Relaxed structures: Fm-3m LaS(100) on P63/mmc WB2(0001)

7 cells of LaS(100) on 15 of WB2(0001), with [01-3] along [1-210]; the film is strained by +0.6% and −3.2% in the plane and +0.6% along its normal. The learned potential PET-MAD placed the film on the substrate, for up to three pairs of terminations. DFT then relaxed up to 6 Å on each side of the interface, with the rest of the substrate held and the rest of the film rigid, and the same atoms of each slab alone.

The interface (120 B, 28 La, 28 S and 60 W atoms), relaxed in r2SCAN+rVV10:
236
Lattice="-4.5088 -7.8094 0 10.5205 -7.8094 0 0 0 38.4" pbc="T T F"
W 6.013 -13.882 7.017
W 1.504 -11.279 7.017
W 4.51 -11.279 7.017
W 7.516 -11.279 7.017
W -3.005 -8.676 7.017
W 0.001 -8.676 7.017
W 3.007 -8.676 7.017
W 6.013 -8.676 7.017
W 9.019 -8.676 7.017
W -1.502 -6.073 7.017
W 1.504 -6.073 7.017
W 4.51 -6.073 7.017
W 7.516 -6.073 7.017
W 0.001 -3.47 7.017
W 3.007 -3.47 7.017
B 3.008 -12.148 8.507
B 6.013 -12.148 8.507
B -1.501 -9.545 8.507
B 1.505 -9.545 8.507
B 4.511 -9.545 8.507
B 7.516 -9.545 8.507
B -3.004 -6.942 8.507
B 0.002 -6.941 8.507
B 3.008 -6.942 8.507
B 6.013 -6.941 8.507
B 9.019 -6.941 8.507
B -1.501 -4.338 8.507
B 1.505 -4.338 8.507
B 4.511 -4.338 8.507
B 0.002 -1.735 8.507
B 6.012 -13.883 9.153
B 1.503 -11.28 9.153
B 4.509 -11.28 9.153
B 7.515 -11.28 9.153
B -3.005 -8.677 9.153
B 0 -8.677 9.153
B 3.006 -8.677 9.153
B 6.012 -8.677 9.153
B 9.018 -8.677 9.153
B -1.502 -6.074 9.153
B 1.503 -6.074 9.153
B 4.509 -6.074 9.153
B 7.515 -6.073 9.153
B 0.001 -3.47 9.153
B 3.006 -3.47 9.153
W 3.006 -12.148 10.746
W 6.012 -12.148 10.746
W -1.502 -9.545 10.746
W 1.503 -9.545 10.746
W 4.509 -9.545 10.746
W 7.515 -9.545 10.746
W -3.005 -6.942 10.746
W 0.001 -6.942 10.746
W 3.006 -6.942 10.746
W 6.012 -6.942 10.746
W 9.018 -6.942 10.746
W -1.502 -4.339 10.746
W 1.503 -4.339 10.746
W 4.509 -4.339 10.746
W 0.001 -1.736 10.746
B 6.012 -13.883 12.322
B 4.509 -13.016 12.322
B 1.503 -11.28 12.322
B 4.509 -11.28 12.322
B 7.515 -11.28 12.322
B 0 -10.413 12.322
B 3.006 -10.413 12.322
B 6.012 -10.413 12.322
B -3.006 -8.677 12.322
B 0 -8.677 12.322
B 3.006 -8.677 12.322
B 6.012 -8.677 12.322
B 9.018 -8.677 12.322
B -1.503 -7.809 12.322
B 1.503 -7.809 12.322
B 4.509 -7.809 12.322
B 7.515 -7.809 12.322
B -1.503 -6.074 12.322
B 1.503 -6.074 12.322
B 4.509 -6.074 12.322
B 7.515 -6.074 12.322
B -3.006 -5.206 12.322
B 0 -5.206 12.322
B 3.006 -5.206 12.322
B 6.012 -5.206 12.322
B 0 -3.471 12.322
B 3.006 -3.471 12.322
B -1.503 -2.603 12.322
B 1.503 -2.603 12.322
B 0 0 12.322
W 3.006 -12.148 13.915
W 6.012 -12.148 13.915
W -1.503 -9.545 13.915
W 1.503 -9.545 13.915
W 4.509 -9.545 13.915
W 7.515 -9.545 13.915
W -3.006 -6.942 13.915
W 0 -6.942 13.915
W 3.006 -6.942 13.915
W 6.012 -6.942 13.915
W 9.018 -6.942 13.915
W -1.503 -4.339 13.915
W 1.503 -4.339 13.915
W 4.509 -4.339 13.915
W 0 -1.735 13.915
B 6.014 -13.885 15.517
B 1.505 -11.282 15.498
B 4.515 -11.279 15.507
B 7.519 -11.28 15.516
B -3.006 -8.681 15.519
B -0.001 -8.679 15.512
B 3.008 -8.678 15.51
B 6.017 -8.675 15.515
B 9.022 -8.678 15.517
B -1.504 -6.078 15.516
B 1.499 -6.081 15.517
B 4.509 -6.078 15.508
B 7.52 -6.076 15.511
B 0 -3.474 15.518
B 3.003 -3.475 15.507
B 3.008 -12.15 16.139
B 6.014 -12.145 16.149
B -1.504 -9.55 16.149
B 1.501 -9.543 16.14
B 4.516 -9.538 16.147
B -0.006 -6.946 16.148
B 3 -6.944 16.145
B 6.011 -6.936 16.147
B -1.505 -4.347 16.149
B 1.496 -4.346 16.147
B 4.507 -4.34 16.136
B 7.519 -9.542 16.151
B -3.008 -6.943 16.154
B 9.019 -6.943 16.151
B -0.002 -1.737 16.155
W 6.009 -13.878 17.708
W 1.501 -11.282 17.669
W 4.509 -11.273 17.684
W 7.524 -11.275 17.702
W -2.998 -8.678 17.709
W -0.002 -8.683 17.696
W 3.005 -8.678 17.692
W 6.027 -8.663 17.706
W 9.011 -8.673 17.707
W -1.501 -6.083 17.705
W 1.49 -6.086 17.707
W 4.508 -6.071 17.688
W 7.511 -6.07 17.695
W -0.008 -3.486 17.703
W 3.007 -3.483 17.685
B 4.505 -12.987 19.317
B 7.501 -13.004 19.32
B 3.001 -12.13 19.263
B 6.003 -12.127 19.303
B 0.002 -10.436 19.259
B 3.008 -10.41 19.285
B 6.009 -10.398 19.255
B -1.498 -9.577 19.328
B 1.507 -9.561 19.283
B 4.514 -9.535 19.33
B -4.503 -7.803 19.296
B 1.509 -7.828 19.342
B 4.513 -7.805 19.277
B -3.011 -6.944 19.31
B 3 -6.946 19.283
B 6 -6.919 19.346
B 9.012 -6.92 19.346
B 3.001 -5.216 19.33
B 5.999 -5.19 19.279
B 1.502 -4.353 19.27
B -1.51 -4.347 19.325
B 4.502 -4.345 19.282
B -1.499 -2.601 19.322
B 1.51 -2.62 19.291
B 0.009 -1.744 19.331
B 7.519 -9.536 19.373
B -1.502 -7.833 19.351
B 7.514 -7.788 19.351
B -0.008 -6.965 19.36
B -0.006 -5.216 19.368
La 9.427 -8.507 21.728
La -1.919 -6.165 21.727
La 2.718 -13.06 21.797
La 0.256 -9.394 21.772
La 6.083 -10.776 21.908
La 3.764 -7.324 21.899
La 1.405 -3.873 21.915
S 5.597 -13.554 22.531
S 3.182 -10.165 22.543
S -2.621 -8.911 22.532
S 6.583 -7.976 22.571
S 0.936 -6.678 22.562
S 4.308 -4.482 22.553
S -1.516 -3.427 22.588
S 2.676 -12.923 25.228
S 6.098 -10.694 25.233
S 0.306 -9.539 25.228
S 9.534 -8.451 25.249
S 3.747 -7.326 25.23
S -2.041 -6.204 25.247
S 1.392 -3.961 25.234
La 5.573 -13.483 25.372
La 3.197 -10.124 25.375
La -2.591 -8.981 25.373
La 6.638 -7.901 25.403
La 0.855 -6.753 25.398
La 4.293 -4.527 25.38
La -1.516 -3.422 25.408
S 5.568 -13.461 28.282
La 2.673 -12.905 28.289
La 6.109 -10.674 28.289
S 3.206 -10.114 28.282
La 0.312 -9.558 28.289
S -2.591 -8.999 28.282
La 9.544 -8.443 28.289
S 6.641 -7.883 28.282
La 3.747 -7.327 28.289
S 0.844 -6.767 28.282
La -2.05 -6.211 28.289
S 4.28 -4.536 28.282
La 1.385 -3.98 28.289
S -1.517 -3.421 28.282
La 5.569 -13.462 31.101
La 3.207 -10.115 31.101
La -2.59 -8.999 31.101
La 6.643 -7.883 31.101
La 0.846 -6.768 31.101
La 4.281 -4.536 31.101
La -1.516 -3.421 31.101
S 2.671 -12.902 31.357
S 6.106 -10.671 31.357
S 0.309 -9.556 31.357
S 9.541 -8.44 31.357
S 3.744 -7.324 31.357
S -2.053 -6.209 31.357
S 1.383 -3.977 31.357

The strained slab of Fm-3m LaS(100) alone (28 La and 28 S atoms), relaxed in r2SCAN+rVV10:
56
Lattice="-4.5088 -7.8094 0 10.5205 -7.8094 0 0 0 22.4" pbc="T T F"
S 5.565 -13.461 6.662
S 3.203 -10.114 6.662
S -2.594 -8.998 6.662
S 6.638 -7.883 6.662
S 0.841 -6.767 6.662
S 4.276 -4.536 6.662
S -1.52 -3.42 6.662
La 2.666 -12.903 6.922
La 6.101 -10.672 6.922
La 0.304 -9.556 6.922
La 9.537 -8.441 6.922
La 3.74 -7.325 6.922
La -2.057 -6.209 6.922
La 1.378 -3.978 6.922
La 5.564 -13.462 9.691
La 3.203 -10.114 9.691
La -2.594 -8.999 9.691
La 6.638 -7.883 9.69
La 0.841 -6.768 9.691
La 4.276 -4.537 9.691
La -1.521 -3.421 9.691
S 2.667 -12.904 9.756
S 6.103 -10.673 9.756
S 0.306 -9.557 9.756
S 9.538 -8.442 9.755
S 3.741 -7.326 9.756
S -2.056 -6.21 9.756
S 1.379 -3.979 9.756
S 5.564 -13.462 12.658
La 2.669 -12.906 12.666
La 6.104 -10.675 12.666
S 3.202 -10.115 12.658
La 0.307 -9.559 12.666
S -2.595 -9 12.658
La 9.54 -8.444 12.666
S 6.637 -7.884 12.658
La 3.743 -7.328 12.666
S 0.84 -6.768 12.658
La -2.054 -6.212 12.666
S 4.276 -4.537 12.658
La 1.381 -3.981 12.666
S -1.521 -3.421 12.658
La 5.565 -13.462 15.478
La 3.203 -10.116 15.478
La -2.594 -9 15.478
La 6.638 -7.884 15.478
La 0.841 -6.769 15.478
La 4.277 -4.537 15.478
La -1.52 -3.422 15.478
S 2.666 -12.903 15.734
S 6.102 -10.672 15.734
S 0.305 -9.556 15.734
S 9.537 -8.441 15.734
S 3.74 -7.325 15.734
S -2.057 -6.21 15.734
S 1.378 -3.978 15.734

The interface (120 B, 28 La, 28 S and 60 W atoms), relaxed in r2SCAN+rVV10:
236
Lattice="-4.5088 -7.8094 0 10.5205 -7.8094 0 0 0 38.4" pbc="T T F"
B 6.013 -13.885 7.24
B 1.504 -11.282 7.24
B 4.51 -11.282 7.24
B 7.515 -11.282 7.24
B -3.005 -8.679 7.24
B 0.001 -8.679 7.24
B 3.007 -8.679 7.24
B 6.013 -8.679 7.24
B 9.018 -8.679 7.24
B -1.502 -6.076 7.24
B 1.504 -6.076 7.24
B 4.51 -6.076 7.24
B 7.515 -6.076 7.24
B 0.001 -3.473 7.24
B 3.007 -3.473 7.24
B 4.511 -13.017 7.253
B 0.002 -10.414 7.253
B 3.008 -10.414 7.253
B 6.014 -10.414 7.253
B -1.501 -7.811 7.253
B 1.505 -7.811 7.253
B 4.511 -7.811 7.253
B 7.516 -7.811 7.253
B -3.004 -5.208 7.253
B 0.002 -5.208 7.253
B 3.008 -5.208 7.253
B 6.014 -5.208 7.253
B -1.501 -2.605 7.253
B 1.505 -2.605 7.253
B 0.002 -0.002 7.253
W 3.009 -12.147 8.819
W 6.015 -12.147 8.819
W -1.5 -9.544 8.819
W 1.506 -9.544 8.819
W 4.512 -9.544 8.819
W 7.518 -9.544 8.819
W -3.003 -6.941 8.819
W 0.003 -6.941 8.819
W 3.009 -6.941 8.819
W 6.015 -6.941 8.819
W 9.021 -6.941 8.819
W -1.5 -4.338 8.819
W 1.506 -4.338 8.819
W 4.512 -4.338 8.819
W 0.003 -1.734 8.819
B 6.012 -13.884 10.407
B 1.503 -11.281 10.407
B 4.509 -11.281 10.407
B 7.515 -11.281 10.407
B -3.006 -8.678 10.407
B 0 -8.678 10.407
B 3.006 -8.678 10.407
B 6.012 -8.678 10.407
B 9.018 -8.678 10.407
B -1.503 -6.075 10.407
B 1.503 -6.075 10.407
B 4.509 -6.075 10.407
B 7.515 -6.075 10.407
B 0 -3.472 10.407
B 3.006 -3.472 10.407
B 3.006 -12.151 11.057
B 6.012 -12.151 11.057
B -1.503 -9.548 11.057
B 1.503 -9.548 11.057
B 4.509 -9.548 11.057
B 7.515 -9.548 11.057
B -3.006 -6.945 11.057
B 0 -6.945 11.057
B 3.006 -6.945 11.057
B 6.012 -6.945 11.057
B 9.018 -6.945 11.057
B -1.503 -4.341 11.057
B 1.503 -4.341 11.057
B 4.509 -4.341 11.057
B 0 -1.738 11.057
W 6.012 -13.883 12.618
W 1.503 -11.28 12.618
W 4.509 -11.28 12.618
W 7.515 -11.28 12.618
W -3.006 -8.677 12.618
W 0 -8.677 12.618
W 3.006 -8.677 12.618
W 6.012 -8.677 12.618
W 9.018 -8.677 12.618
W -1.503 -6.074 12.618
W 1.503 -6.074 12.618
W 4.509 -6.074 12.618
W 7.515 -6.074 12.618
W 0 -3.471 12.618
W 3.006 -3.471 12.618
B 4.509 -13.016 14.211
B 3.006 -12.148 14.211
B 6.012 -12.148 14.211
B 0 -10.413 14.211
B 3.006 -10.413 14.211
B 6.012 -10.413 14.211
B -1.503 -9.545 14.211
B 1.503 -9.545 14.211
B 4.509 -9.545 14.211
B 7.515 -9.545 14.211
B -1.503 -7.809 14.211
B 1.503 -7.809 14.211
B 4.509 -7.809 14.211
B 7.515 -7.809 14.211
B -3.006 -6.942 14.211
B 0 -6.942 14.211
B 3.006 -6.942 14.211
B 6.012 -6.942 14.211
B 9.018 -6.942 14.211
B -3.006 -5.206 14.211
B 0 -5.206 14.211
B 3.006 -5.206 14.211
B 6.012 -5.206 14.211
B -1.503 -4.339 14.211
B 1.503 -4.339 14.211
B 4.509 -4.339 14.211
B -1.503 -2.603 14.211
B 1.503 -2.603 14.211
B 0 -1.735 14.211
B 0 0 14.211
W 6.015 -13.877 15.814
W 1.507 -11.278 15.796
W 4.513 -11.285 15.801
W 7.511 -11.285 15.793
W -3.013 -8.67 15.807
W 0.011 -8.678 15.802
W 3 -8.686 15.816
W 6.01 -8.676 15.797
W 9.031 -8.671 15.795
W -1.497 -6.082 15.801
W 1.5 -6.078 15.815
W 4.506 -6.09 15.8
W 7.514 -6.077 15.812
W 0.02 -3.459 15.816
W 2.995 -3.48 15.793
B 6.008 -12.155 17.427
B 3.018 -12.14 17.401
B 1.495 -9.556 17.425
B 4.494 -9.57 17.403
B -1.525 -9.547 17.371
B 7.526 -9.523 17.378
B 2.974 -6.965 17.417
B -3.023 -6.927 17.415
B 0.018 -6.948 17.413
B 6.011 -6.95 17.405
B 9.042 -6.931 17.417
B 1.498 -4.364 17.433
B 4.511 -4.361 17.374
B -1.476 -4.326 17.366
B 0.009 -1.723 17.435
B 1.519 -11.286 18.035
B 7.502 -11.285 18.011
B 6.013 -8.679 18.043
B -1.496 -6.074 18.024
B 4.505 -6.088 18.047
B 7.506 -6.081 18.046
B 2.968 -3.494 18.027
B 6.027 -13.866 18.1
B 4.514 -11.282 18.076
B -3.034 -8.66 18.061
B 0.017 -8.68 18.053
B 2.975 -8.712 18.085
B 9.04 -8.653 18.053
B 1.502 -6.094 18.097
B 0.053 -3.437 18.075
W -1.51 -9.566 19.447
W -1.465 -4.297 19.442
W 2.987 -12.193 19.536
W 7.553 -9.59 19.468
W 4.525 -9.505 19.538
W 8.967 -6.909 19.549
W 4.484 -4.314 19.466
W 6.077 -12.066 19.62
W 1.404 -9.644 19.62
W 3.051 -6.987 19.556
W 5.987 -6.965 19.584
W -2.908 -6.929 19.57
W -0.102 -6.937 19.566
W -0.039 -1.68 19.649
W 1.569 -4.393 19.651
S 4.365 -7.989 21.628
S 7.64 -5.916 21.61
S -1.538 -6.961 22.079
La -1.069 -4.199 22.141
La 3.731 -10.855 22.237
La 7.193 -8.701 22.185
La 1.438 -7.422 22.242
La 4.797 -5.213 22.191
La 2.518 -1.925 22.163
La 6.026 -14.322 22.262
S 6.52 -11.557 22.3
S 0.936 -10.177 22.301
S 1.822 -4.623 22.317
S -0.356 -1.5 22.321
La 4.289 -8.064 25.113
La 7.691 -5.864 25.14
S -1.002 -4.183 25.111
S 2.46 -1.939 25.126
S 6.093 -14.226 25.207
La 6.607 -11.435 25.192
S 3.736 -10.869 25.198
La 0.864 -10.299 25.198
S 7.178 -8.66 25.156
S 1.377 -7.508 25.196
La -1.525 -6.965 25.174
S 4.804 -5.268 25.159
La 1.915 -4.727 25.201
La -0.457 -1.395 25.203
La 6.098 -14.217 28.113
S 6.631 -11.426 28.105
La 3.736 -10.87 28.113
S 0.834 -10.31 28.105
La 7.172 -8.639 28.113
S 4.269 -8.079 28.105
La 1.375 -7.523 28.113
S -1.528 -6.963 28.105
S 7.704 -5.848 28.105
La 4.81 -5.292 28.113
S 1.907 -4.732 28.105
La -0.987 -4.176 28.113
La 2.448 -1.945 28.113
S -0.454 -1.385 28.105
La 6.632 -11.426 30.924
La 0.835 -10.311 30.924
La 4.27 -8.079 30.924
La -1.527 -6.964 30.924
La 7.705 -5.848 30.924
La 1.909 -4.732 30.924
La -0.453 -1.386 30.924
S 6.095 -14.214 31.181
S 3.734 -10.867 31.181
S 7.169 -8.636 31.181
S 1.372 -7.52 31.181
S 4.807 -5.289 31.181
S -0.99 -4.174 31.181
S 2.445 -1.942 31.181
